Relaxed structures from a DFT study of these cases:
- an O vacancy with added N near the interface of amorphous Al2O3 on amorphous InGaZnO4
- an O vacancy near the interface of amorphous Al2O3 on amorphous InGaZnO4

They can include metastable forms and reference structures, such as a clean host or a free molecule. Learned potentials proposed many of the starting structures, and made any amorphous part.

A periodic cell (Al52Ga20In20NO157Zn20, charge -1), relaxed in r2SCAN:
270
Lattice="11 0 0 0 11 0 0 0 25.6374" pbc="T T T"
O 7.56 9.47 0.238
O 0.298 10.025 0.219
Ga 8.302 3.819 0.308
In 2.499 3.952 0.415
Zn 6.955 0.279 0.613
O 5.708 7.168 0.647
Zn 3.53 0.602 0.678
Ga 5.657 5.285 1.056
O 8.968 5.386 1.141
In 3.574 7.515 1.053
In 9.419 9.174 1.072
O 5.833 3.228 1.16
In 10.954 6.227 1.236
O 1.41 7.811 1.159
O 3.8 5.383 1.279
O 3.076 2.253 1.636
O 9.002 2.699 1.631
Zn 10.9 3 1.565
O 3.357 9.862 1.567
O 0.388 1.081 1.715
Zn 1.475 9.731 1.82
O 0.864 4.515 2.235
O 5.868 0.303 2.345
O 8.814 10.663 2.477
Ga 5.815 2.133 2.568
O 9.636 7.619 2.576
O 6.364 5.559 2.867
Zn 8.437 5.853 2.978
Ga 10.39 0.386 3.071
O 4.287 7.726 3.066
Ga 2.84 2.063 3.421
In 4.294 9.909 3.447
Zn 8.836 2.916 3.524
O 0.414 9.803 3.498
O 1.032 6.762 3.73
O 7.145 2.119 3.858
O 4.599 2.699 3.884
Zn 4.967 4.703 3.973
Ga 1.318 4.903 3.992
Ga 10.739 8.059 3.991
O 2.925 0.387 4.125
In 7.381 10.934 4.121
Zn 2.86 7.157 4.245
O 9.338 4.576 4.289
In 6.014 7.328 4.274
O 1.669 3.033 4.409
O 6.031 9.394 4.444
O 10.109 1.506 4.504
O 3.193 5.229 4.572
O 7.911 6.909 5.003
Zn 1.633 10.239 5.028
O 2.964 8.86 5.124
Ga 5.721 2.423 5.492
O 8.76 10.071 5.481
O 6.146 4.244 5.55
Zn 0.11 2.972 5.668
O 10.653 8.16 5.8
O 6.586 0.889 5.948
O 0.835 4.918 5.91
In 8.244 5.005 5.975
O 5.068 6.839 6.126
In 2.788 4.035 6.363
In 9.769 0.549 6.489
O 4.144 2.319 6.585
In 8.651 8.247 6.594
Zn 0.269 6.543 6.732
O 0.833 10.756 6.729
In 3.869 8.293 6.927
Zn 2.729 0.934 7.106
O 9.722 2.621 7.05
O 1.488 2.529 7.186
O 4.141 10.395 7.31
Zn 5.627 5.386 7.368
O 9.385 6.31 7.391
O 1.74 7.672 7.607
In 6.345 10.82 7.674
O 7.419 4.419 7.808
O 7.031 8.811 7.813
Ga 0.805 9.283 7.875
O 3.981 4.5 8.029
O 8.431 0.401 8.151
In 8.082 2.543 8.525
Ga 4.401 2.705 8.548
O 10.114 9.037 8.619
O 6.068 1.868 8.654
In 0.243 3.038 8.811
Zn 8.532 5.501 9.03
O 4.183 8.314 9.041
O 3.315 1.161 9.115
Ga 3.863 10.21 9.212
O 5.916 6.098 9.261
O 1.943 9.752 9.337
O 10.938 1.105 9.55
Zn 2.254 7.585 9.576
O 9.436 3.8 9.657
In 6.293 8.13 9.663
O 5.677 10.38 9.822
O 1.7 3.871 10.02
In 9.352 10.907 10.001
Zn 1.637 0.502 10.114
Ga 9.99 7.876 10.119
O 8.318 7.047 10.227
Ga 4.691 5.258 10.333
O 4.539 3.393 10.378
O 0.491 6.896 10.37
Zn 6.1 1.258 10.563
O 8.059 1.49 10.592
O 3.205 6.387 10.758
Ga 2.887 2.976 11.204
O 9.776 9.338 11.294
In 1.217 5.301 11.605
O 2.194 1.361 11.704
In 9.204 2.817 11.735
O 3.39 9.314 11.833
O 5.908 8.45 11.948
O 5.451 5.886 12.007
Zn 7.538 6.238 11.969
Ga 4.24 7.472 11.97
O 5.222 1.192 12.25
O 10.972 3.647 12.256
O 8.114 4.49 12.4
Zn 5.012 10.291 12.379
O 2.867 4.215 12.536
O 10.13 1.028 12.755
Ga 0.954 1.212 13.045
Ga 9.812 8.886 13.087
O 8.311 7.709 13.195
Ga 2.302 9.061 13.331
Zn 4.383 4.871 13.447
O 0.558 8.223 13.432
O 3.301 7.294 13.513
O 0.604 5.578 13.638
Ga 5.942 1.997 13.701
O 7.797 2.139 13.768
Ga 6.704 8.391 13.773
O 1.538 10.696 13.911
O 5.886 3.798 14.056
Al 0.092 3.955 14.052
Al 7.769 4.025 14.07
O 6.259 10.15 14.053
O 1.035 2.481 14.32
O 9.494 9.886 14.569
Al 0.655 6.93 14.673
In 9.319 1.018 14.782
O 9.464 3.767 14.828
O 7.483 5.545 15.042
O 3.128 9.182 15.102
O 5.755 7.582 15.227
Al 3.696 7.461 15.329
O 5.348 1.405 15.391
O 4.182 5.646 15.377
O 10.207 7.175 15.632
O 2.012 6.727 15.735
Al 1.958 10.385 15.659
Al 6.199 10.875 15.664
O 3.115 3.355 15.837
Al 5.879 5.596 15.896
Al 9.829 8.928 16.035
Al 1.436 2.482 16.072
O 0.704 4.228 16.069
Al 2.495 5.005 16.083
Al 8.628 6.438 16.104
O 7.849 0.211 16.221
O 2.256 0.953 16.299
O 8.195 8.214 16.349
O 10.565 1.827 16.443
Al 4.626 2.706 16.442
O 0.457 9.628 16.371
Al 9.829 3.515 16.647
O 5.529 9.717 16.795
O 5.796 4.025 16.866
Al 6.524 8.189 16.934
O 8.121 2.695 17.166
O 8.912 5.061 17.212
O 3.977 7.622 17.288
O 6.688 6.372 17.383
O 2.717 10.113 17.674
Al 7.914 1.067 17.768
Al 7.327 4.123 17.793
Al 4.184 9.271 17.838
O 4.28 1.851 17.931
O 2.561 5.172 17.851
Al 2.619 0.999 18.143
O 1.56 2.548 18.051
Al 0.97 9.56 18.089
Al 2.73 6.847 18.318
O 10.352 3.482 18.478
O 1.38 7.927 18.542
Al 10.903 1.766 18.643
Al 1.166 4.284 18.609
O 10.203 9.085 18.602
O 6.491 0.504 18.658
O 6.782 8.488 18.704
O 0.881 0.193 18.823
O 9.337 0.786 18.765
O 0.136 5.747 18.789
Al 9.497 5.055 19.143
Al 7.221 6.769 19.153
O 8.958 6.826 19.282
Al 10.716 7.416 19.273
Al 5.059 1.425 19.484
N 7.604 4.455 19.572
O 4.548 9.284 19.61
Al 9.476 10.284 19.689
Al 6.387 9.915 19.794
O 3.294 0.797 19.896
O 3.415 6.744 19.946
O 5.879 6.347 20.231
O 1.848 4.256 20.322
O 0.446 1.917 20.45
O 5.79 2.717 20.513
O 7.986 10.167 20.534
Al 0.992 0.198 20.72
Al 5.968 4.597 20.724
Al 4.834 7.732 20.714
O 2.024 9.71 20.839
O 5.518 0.244 20.862
O 9.864 4.76 20.931
O 0.099 7.433 21.003
Al 3.732 10.366 20.977
Al 2.894 5.489 21.051
O 10.444 10.393 21.105
Al 8.376 3.943 21.32
O 6.245 8.682 21.42
Al 1.298 3.013 21.482
O 4.309 4.594 21.625
Al 6.485 1.546 21.834
Al 1.623 8.169 21.789
Al 0.082 5.755 21.899
O 3.654 8.307 21.99
O 8.19 2.28 22.1
O 7.075 4.805 22.206
O 1.867 6.337 22.183
Al 7.576 9.577 22.154
O 2.726 2.436 22.434
O 1.025 0.468 22.527
O 0.577 4.041 22.664
O 3.85 10.905 22.782
Al 4.135 3.372 22.902
Al 10.6 10.294 22.893
O 6.893 0.042 22.981
O 9.062 9.099 23.025
O 5.585 2.383 23.133
Al 2.484 0.884 23.293
O 10.121 6.024 23.347
O 0.745 8.882 23.292
O 5.082 6.436 23.563
Al 4.159 7.88 23.615
Al 6.637 5.718 23.659
Al 8.752 1.92 23.834
Al 9.357 7.493 23.824
Al 5.31 10.782 23.784
O 10.006 0.65 24.143
O 7.635 7.134 24.168
Al 10.96 4.253 24.272
O 5.371 9.08 24.259
O 9.307 3.555 24.355
O 4.051 3.492 24.666
O 2.833 8.052 24.745
O 2.144 0.66 24.961
Al 5.713 2.644 25.003
Al 1.049 8.449 25.031
O 7.474 1.932 25.114
O 6.686 4.611 25.089
O 5.172 0.804 25.238
Al 6.59 8.18 25.19
O 0.604 2.764 25.325
O 0.992 5.296 25.278
O 10.259 7.773 25.329
Al 0.438 0.894 25.467

A periodic cell (Al52Ga20In20NO157Zn20, charge -1), relaxed in r2SCAN:
270
Lattice="11 0 0 0 11 0 0 0 25.6374" pbc="T T T"
O 7.582 9.476 0.23
Ga 8.31 3.75 0.308
O 0.289 9.921 0.254
In 2.581 3.948 0.486
Zn 6.935 0.24 0.677
Zn 3.547 0.538 0.68
O 5.737 7.202 0.711
Ga 5.704 5.304 1.085
O 8.985 5.322 1.104
In 3.594 7.514 1.08
O 1.4 7.719 1.143
In 9.418 9.087 1.062
O 5.836 3.213 1.185
In 10.959 6.145 1.177
O 3.848 5.388 1.312
O 3.076 2.201 1.641
O 9.082 2.663 1.617
Zn 10.988 2.894 1.642
O 3.355 9.809 1.598
O 0.409 0.971 1.75
Zn 1.478 9.638 1.849
O 0.93 4.468 2.193
O 5.837 0.272 2.362
O 9.647 7.537 2.55
O 8.811 10.584 2.488
Ga 5.817 2.103 2.583
O 6.403 5.538 2.881
Zn 8.457 5.799 2.96
Ga 10.383 0.298 3.104
O 4.305 7.69 3.098
Ga 2.849 2.018 3.437
Zn 8.863 2.867 3.52
O 0.412 9.72 3.506
In 4.292 9.871 3.488
O 1.062 6.714 3.716
O 7.174 2.072 3.836
O 4.603 2.667 3.894
Zn 4.996 4.678 3.987
Ga 1.341 4.867 3.977
Ga 10.741 7.974 3.983
O 2.915 0.348 4.144
In 7.397 10.907 4.151
O 9.352 4.543 4.27
Zn 2.884 7.112 4.282
In 6.044 7.309 4.3
O 1.643 2.996 4.374
O 10.111 1.457 4.505
O 6.044 9.373 4.463
O 3.21 5.178 4.564
O 7.934 6.889 5.028
Zn 1.619 10.183 5.037
O 2.972 8.828 5.134
Ga 5.709 2.403 5.517
O 6.173 4.209 5.543
O 8.776 10.06 5.516
Zn 0.113 2.945 5.663
O 10.66 8.112 5.782
O 0.845 4.897 5.895
O 6.58 0.872 5.95
In 8.277 4.979 5.98
O 5.054 6.809 6.123
In 2.785 4.026 6.374
In 9.777 0.539 6.531
O 4.127 2.308 6.584
In 8.68 8.232 6.631
Zn 0.29 6.519 6.747
O 0.838 10.738 6.727
In 3.885 8.282 6.945
O 9.699 2.63 7.027
Zn 2.723 0.915 7.107
O 1.477 2.516 7.177
O 4.138 10.384 7.314
Zn 5.639 5.383 7.382
O 9.412 6.278 7.4
O 1.751 7.663 7.604
In 6.349 10.811 7.685
O 7.419 4.432 7.81
O 7.022 8.794 7.806
Ga 0.807 9.271 7.882
O 3.983 4.496 8.017
O 8.425 0.404 8.179
In 8.07 2.553 8.526
O 6.058 1.88 8.64
Ga 4.389 2.708 8.555
O 10.103 9.01 8.576
In 0.239 3.046 8.806
Zn 8.534 5.507 9.045
O 3.311 1.159 9.109
O 4.187 8.316 9.055
Ga 3.861 10.208 9.224
O 5.91 6.103 9.265
O 1.937 9.748 9.336
O 10.94 1.086 9.473
O 9.439 3.803 9.648
Zn 2.245 7.585 9.577
In 6.298 8.136 9.673
O 5.683 10.393 9.807
O 1.692 3.894 10.001
Zn 1.629 0.506 10.101
Ga 9.98 7.896 10.109
In 9.34 10.965 10.056
O 8.31 7.067 10.221
O 4.524 3.411 10.378
Ga 4.69 5.276 10.351
O 0.475 6.907 10.353
Zn 6.08 1.272 10.555
O 8.032 1.538 10.588
O 3.194 6.397 10.758
Ga 2.868 3.001 11.2
O 9.776 9.363 11.276
In 1.192 5.32 11.598
O 2.167 1.386 11.679
In 9.186 2.853 11.742
O 3.375 9.356 11.804
O 5.891 8.485 11.937
O 5.436 5.926 12.012
Zn 7.531 6.292 11.992
Ga 4.222 7.505 11.961
O 5.184 1.217 12.226
O 10.978 3.646 12.25
O 8.12 4.54 12.371
Zn 4.984 10.321 12.389
O 2.836 4.237 12.533
O 10.108 1.034 12.697
Ga 0.924 1.244 13.018
Ga 9.803 8.951 13.088
O 8.297 7.786 13.178
Ga 2.284 9.103 13.31
Zn 4.351 4.896 13.44
O 0.541 8.268 13.399
O 3.257 7.348 13.488
O 0.54 5.617 13.611
Ga 5.922 2.022 13.672
O 7.777 2.166 13.708
Ga 6.686 8.445 13.766
O 1.532 10.739 13.892
O 5.875 3.827 13.975
Al 7.747 4.062 14.033
O 6.241 10.205 14.043
Al 0.079 3.98 14.056
O 1.005 2.486 14.315
Al 0.623 6.974 14.641
O 9.509 9.962 14.569
In 9.303 1.093 14.771
O 9.437 3.74 14.794
O 7.47 5.615 14.954
O 3.122 9.233 15.085
O 5.716 7.634 15.184
O 4.144 5.698 15.337
Al 3.661 7.51 15.311
O 5.325 1.45 15.366
O 10.182 7.249 15.598
Al 1.957 10.438 15.638
O 1.978 6.77 15.704
Al 6.182 10.924 15.661
O 3.09 3.404 15.825
Al 5.858 5.697 15.812
O 0.677 4.263 16.015
Al 9.831 8.993 16.039
Al 1.421 2.515 16.067
Al 2.457 5.051 16.072
Al 8.595 6.509 16.062
O 7.83 0.281 16.206
O 2.269 0.996 16.299
O 8.181 8.302 16.322
Al 4.619 2.77 16.41
O 0.474 9.672 16.359
O 10.559 1.865 16.451
Al 9.815 3.567 16.645
O 5.79 4.097 16.729
O 5.525 9.756 16.797
Al 6.533 8.243 16.952
O 8.927 5.118 17.108
O 8.102 2.753 17.159
O 6.684 6.448 17.279
O 3.946 7.658 17.284
Al 7.309 4.242 17.659
O 2.733 10.159 17.693
Al 7.909 1.127 17.761
O 2.497 5.214 17.843
O 4.314 1.938 17.925
Al 4.19 9.298 17.852
O 1.551 2.586 18.049
Al 2.646 1.057 18.138
Al 0.982 9.585 18.076
Al 2.725 6.872 18.335
O 10.328 3.509 18.477
O 1.366 7.944 18.547
Al 10.893 1.792 18.631
O 10.201 9.111 18.558
O 6.497 0.529 18.654
Al 1.136 4.308 18.653
O 6.737 8.476 18.731
O 0.883 0.212 18.828
O 9.332 0.807 18.752
O 0.097 5.735 18.91
Al 7.209 6.684 19.155
Al 9.397 5.034 19.259
O 8.959 6.88 19.321
Al 10.689 7.432 19.274
N 7.483 4.735 19.359
Al 5.123 1.509 19.479
O 4.546 9.341 19.637
Al 9.481 10.296 19.658
Al 6.388 9.947 19.796
O 3.343 0.887 19.883
O 3.438 6.753 19.95
O 1.894 4.247 20.346
O 0.46 1.924 20.448
O 5.928 6.422 20.401
O 5.925 2.769 20.516
O 7.997 10.172 20.521
Al 0.981 0.206 20.716
Al 6.216 4.624 20.739
Al 4.843 7.774 20.744
O 5.565 0.325 20.886
O 2.076 9.765 20.863
Al 3.77 10.478 20.949
O 9.826 4.7 20.985
O 0.124 7.483 21.007
Al 2.965 5.479 21.07
O 10.449 10.379 21.088
Al 1.32 3.005 21.478
O 6.188 8.8 21.492
O 4.38 4.594 21.672
Al 6.584 1.651 21.824
Al 0.078 5.787 21.829
Al 1.674 8.171 21.774
O 3.618 8.236 22.023
Al 7.595 9.614 22.145
O 1.84 6.287 22.174
O 8.26 2.329 22.252
O 7.188 4.846 22.34
Al 8.854 4.175 22.373
O 1 0.473 22.542
O 2.718 2.436 22.488
O 0.501 3.976 22.666
O 3.871 10.922 22.774
Al 4.161 3.363 22.908
Al 10.615 10.242 22.872
O 7.001 0.102 23.028
O 9.067 9.079 23.002
O 9.828 5.946 23.127
O 5.614 2.371 23.16
Al 2.475 0.852 23.308
O 0.772 8.861 23.287
Al 4.152 7.918 23.648
Al 6.585 5.756 23.725
O 5.036 6.453 23.703
Al 5.357 10.83 23.749
Al 9.293 7.464 23.774
Al 8.695 1.71 23.871
O 10 0.53 24.2
O 9.316 3.535 24.202
O 7.595 7.162 24.209
Al 0.099 3.951 24.336
O 5.365 9.129 24.277
O 4.063 3.47 24.686
O 2.836 8.065 24.783
O 2.148 0.546 24.973
Al 5.71 2.634 25.035
Al 1.052 8.402 25.021
O 6.706 4.613 25.128
O 5.2 0.799 25.25
O 7.506 1.95 25.194
O 1.001 5.155 25.234
O 10.274 7.674 25.25
Al 6.564 8.213 25.211
O 0.579 2.587 25.357
Al 0.442 0.753 25.507

A periodic cell (Al52Ga20In20NO157Zn20, net moment 1 μB), relaxed in r2SCAN:
270
Lattice="11 0 0 0 11 0 0 0 25.6374" pbc="T T T"
O 7.561 9.47 0.245
O 0.309 10.011 0.218
Ga 8.307 3.827 0.3
In 2.499 3.949 0.43
Zn 6.962 0.28 0.638
O 5.693 7.147 0.611
Zn 3.536 0.597 0.691
Ga 5.653 5.273 1.066
O 8.962 5.394 1.126
In 3.572 7.509 1.058
In 9.424 9.17 1.074
O 5.827 3.23 1.157
In 10.953 6.219 1.237
O 1.413 7.797 1.158
O 3.798 5.378 1.288
O 3.075 2.251 1.64
O 9.008 2.705 1.615
Zn 10.907 2.99 1.573
O 3.358 9.853 1.566
O 0.388 1.073 1.714
Zn 1.477 9.719 1.827
O 0.869 4.511 2.231
O 5.854 0.308 2.344
O 8.802 10.673 2.458
Ga 5.803 2.139 2.568
O 9.633 7.615 2.572
O 6.362 5.563 2.862
Zn 8.432 5.858 2.969
Ga 10.38 0.382 3.066
O 4.287 7.724 3.064
Ga 2.833 2.066 3.426
Zn 8.831 2.922 3.511
O 0.404 9.8 3.492
In 4.284 9.909 3.453
O 1.025 6.761 3.726
O 7.143 2.125 3.846
O 4.591 2.706 3.885
Zn 4.958 4.713 3.97
Ga 1.313 4.905 3.993
Ga 10.732 8.057 3.992
O 2.915 0.389 4.124
In 7.369 10.941 4.111
Zn 2.854 7.159 4.242
O 9.338 4.583 4.275
In 6.01 7.334 4.276
O 1.66 3.038 4.409
O 6.022 9.4 4.448
O 10.103 1.513 4.489
O 3.187 5.233 4.576
O 7.908 6.913 4.992
Zn 1.621 10.244 5.026
O 2.955 8.865 5.117
Ga 5.713 2.435 5.489
O 6.141 4.255 5.54
O 8.755 10.071 5.456
Zn 0.11 2.978 5.666
O 10.648 8.169 5.8
O 6.579 0.9 5.938
O 0.83 4.925 5.913
In 8.243 5.009 5.961
O 5.063 6.851 6.127
In 2.782 4.053 6.374
In 9.759 0.554 6.457
O 4.138 2.335 6.589
In 8.639 8.252 6.577
Zn 0.261 6.551 6.731
O 0.821 10.768 6.726
In 3.859 8.305 6.921
O 9.722 2.623 7.039
Zn 2.72 0.948 7.108
O 1.485 2.536 7.188
O 4.126 10.411 7.307
Zn 5.627 5.395 7.355
O 9.374 6.321 7.385
O 1.732 7.686 7.604
In 6.332 10.828 7.659
O 7.411 4.422 7.791
O 7.029 8.825 7.806
Ga 0.798 9.295 7.869
O 3.984 4.516 8.038
O 8.426 0.407 8.121
In 8.074 2.542 8.493
Ga 4.402 2.714 8.542
O 6.065 1.867 8.643
O 10.11 9.05 8.625
In 0.238 3.039 8.81
Zn 8.514 5.508 9.014
O 4.175 8.327 9.037
O 3.309 1.176 9.133
Ga 3.853 10.226 9.208
O 5.923 6.111 9.253
O 1.934 9.768 9.337
O 10.926 1.127 9.597
O 9.414 3.796 9.636
Zn 2.252 7.609 9.569
In 6.285 8.143 9.648
O 5.666 10.385 9.823
O 1.718 3.87 9.997
In 9.347 10.886 9.951
Zn 1.626 0.506 10.14
Ga 9.987 7.876 10.117
O 8.316 7.05 10.223
Ga 4.688 5.267 10.309
O 4.558 3.399 10.371
O 0.496 6.91 10.372
Zn 6.096 1.263 10.55
O 8.054 1.46 10.582
O 3.203 6.4 10.749
Ga 2.901 2.967 11.178
O 9.771 9.344 11.291
In 1.262 5.319 11.572
O 2.193 1.371 11.729
In 9.184 2.81 11.683
O 3.383 9.331 11.84
Zn 7.528 6.227 11.941
O 5.899 8.463 11.945
O 5.448 5.899 11.993
Ga 4.232 7.483 11.967
O 5.232 1.208 12.248
O 10.951 3.681 12.157
O 8.133 4.492 12.407
Zn 5.013 10.309 12.359
O 2.875 4.211 12.51
O 10.145 1.099 12.8
Ga 0.972 1.25 13.087
Ga 9.808 8.87 13.07
O 8.309 7.692 13.195
Ga 2.293 9.085 13.331
Zn 4.378 4.879 13.425
O 0.561 8.216 13.421
O 3.292 7.304 13.511
Ga 5.941 2.025 13.696
O 0.661 5.541 13.659
Ga 6.705 8.402 13.742
O 7.798 2.165 13.812
Al 0.025 3.949 13.904
O 1.51 10.711 13.938
O 5.887 3.826 14.046
O 6.264 10.156 14.047
Al 7.775 4.034 14.072
O 1.03 2.575 14.337
O 9.489 9.874 14.554
Al 0.68 6.92 14.653
In 9.313 1.004 14.784
O 9.498 3.843 14.841
O 7.484 5.533 15.076
O 3.106 9.185 15.106
O 5.772 7.577 15.223
Al 3.676 7.468 15.324
O 5.338 1.426 15.383
O 4.171 5.659 15.366
O 10.226 7.163 15.602
Al 6.193 10.9 15.647
Al 1.94 10.383 15.681
O 2.007 6.728 15.754
O 3.1 3.363 15.851
Al 5.861 5.624 15.879
Al 9.837 8.912 16.002
Al 1.421 2.492 16.098
Al 2.513 5.017 16.112
Al 8.67 6.422 16.076
O 7.84 0.229 16.222
O 2.243 0.958 16.302
O 10.546 1.83 16.413
Al 4.614 2.713 16.443
O 0.727 4.225 16.362
O 8.216 8.185 16.354
O 0.439 9.617 16.4
Al 9.864 3.523 16.658
O 5.518 9.734 16.765
O 5.772 4.051 16.855
Al 6.523 8.213 16.877
O 8.1 2.729 17.207
O 8.922 5.072 17.239
O 3.998 7.638 17.284
O 6.681 6.366 17.421
Al 7.318 4.21 17.713
O 2.706 10.107 17.676
Al 7.913 1.081 17.771
Al 4.192 9.29 17.833
O 4.278 1.856 17.933
O 2.635 5.188 17.877
O 1.555 2.498 18.097
Al 0.964 9.531 18.117
Al 2.619 0.986 18.153
Al 2.776 6.858 18.337
O 10.33 3.442 18.511
Al 1.172 4.284 18.486
O 1.398 7.905 18.576
O 6.816 8.582 18.645
O 10.187 9.024 18.65
O 6.488 0.513 18.656
Al 10.911 1.747 18.702
O 9.338 0.768 18.761
O 0.127 5.737 18.773
O 0.86 0.155 18.858
Al 7.198 6.939 19.125
Al 9.556 4.982 19.161
Al 10.723 7.383 19.295
O 8.891 6.701 19.355
Al 5.062 1.419 19.479
N 7.599 4.307 19.613
O 4.571 9.276 19.605
Al 9.481 10.273 19.7
Al 6.389 9.955 19.791
O 3.312 0.772 19.894
O 3.474 6.733 19.959
O 5.947 6.316 20.2
O 1.826 4.261 20.282
O 0.434 1.89 20.489
O 5.866 2.716 20.481
O 7.985 10.188 20.543
Al 4.859 7.711 20.735
Al 0.982 0.172 20.75
Al 5.961 4.581 20.769
O 2.019 9.689 20.84
O 5.525 0.25 20.869
O 9.868 4.728 20.95
Al 2.892 5.467 21.022
O 0.088 7.404 21.017
Al 3.73 10.334 20.992
O 10.435 10.37 21.126
O 6.287 8.649 21.383
Al 1.306 3.023 21.458
Al 8.433 3.922 21.484
O 4.307 4.558 21.601
Al 6.502 1.52 21.85
Al 1.617 8.16 21.797
Al 0.1 5.745 21.92
O 3.682 8.339 21.983
O 8.205 2.249 22.137
O 7.086 4.809 22.22
O 1.891 6.335 22.167
Al 7.585 9.568 22.157
O 2.719 2.425 22.422
O 1.028 0.429 22.551
O 0.595 4.042 22.663
O 3.855 10.907 22.785
Al 4.121 3.361 22.91
Al 10.598 10.27 22.916
O 6.889 0.024 22.987
O 9.061 9.086 23.034
O 5.588 2.39 23.115
Al 2.485 0.878 23.301
O 10.103 6.01 23.338
O 0.741 8.852 23.295
O 5.076 6.428 23.481
Al 4.16 7.875 23.612
Al 6.628 5.727 23.676
Al 9.354 7.48 23.833
Al 5.306 10.772 23.798
Al 8.761 1.884 23.873
O 10.008 0.623 24.164
O 7.628 7.133 24.174
O 9.305 3.545 24.328
Al 10.978 4.214 24.282
O 5.377 9.067 24.253
O 4.047 3.485 24.666
O 2.835 8.036 24.739
O 2.155 0.66 24.969
Al 5.713 2.642 25.004
Al 1.053 8.432 25.037
O 7.472 1.924 25.122
O 6.681 4.601 25.08
O 5.173 0.806 25.237
Al 6.596 8.186 25.201
O 0.599 2.747 25.32
O 0.991 5.283 25.273
O 10.26 7.763 25.331
Al 0.449 0.877 25.478
